Relaxed surfaces of Ho2Co2Al (Immm)

Miller indices refer to the conventional cell with roughly a = 4.0 Å, b = 5.4 Å, c = 8.3 Å. A slab's termination, or an adsorbate's site, needn't be the most stable one. Unless it was free, the lattice is the bulk crystal's, which may come from another functional.

A (001) slab (4 Al, 8 Co and 8 Ho atoms), relaxed in RPBE:
20
Lattice="6.8301 0 0 2.0168 6.5231 0 0 0 22.9865" pbc="T T F"
Ho 0 0 7.873
Ho 4.423 3.262 7.873
Al 2.212 1.631 9.309
Al 6.635 4.892 9.309
Co 4.612 0.883 9.394
Co 6.642 2.379 9.394
Co 2.205 4.144 9.394
Co 4.235 5.64 9.394
Ho 0 0 11.13
Ho 4.423 3.262 11.13
Ho 3.415 0 11.857
Ho 1.008 3.262 11.857
Co 1.197 0.883 13.593
Co 3.227 2.379 13.593
Co 5.62 4.144 13.593
Co 7.65 5.64 13.593
Al 5.627 1.631 13.677
Al 3.22 4.892 13.677
Ho 3.415 0 15.114
Ho 1.008 3.262 15.114

A (001) slab with N added as an adsorbate (4 Al, 8 Co, 8 Ho and 1 N atoms), relaxed in RPBE with the first 12 atoms held:
21
Lattice="2.0168 6.5231 0 -6.8301 0 0 0 0 22.9865" pbc="T T F"
Ho 0 0 6.623
Ho -2.407 3.262 6.623
Co -2.218 0.883 8.144
Al -4.618 1.631 8.059
Co -0.188 2.379 8.144
Co -4.625 4.144 8.144
Al -0.195 4.892 8.059
Co -2.595 5.64 8.144
Ho 0 0 9.88
Ho -2.407 3.262 9.88
Ho -3.415 0 10.607
Ho 1.008 3.262 10.607
Co -5.693 0.839 12.318
Co -3.544 2.423 12.318
Al -1.203 1.631 12.413
Co -1.308 4.072 12.446
Al -3.61 4.892 12.413
Co 0.918 5.713 12.446
N -0.195 4.892 13.644
Ho -3.518 0.14 13.985
Ho -5.719 3.122 13.985
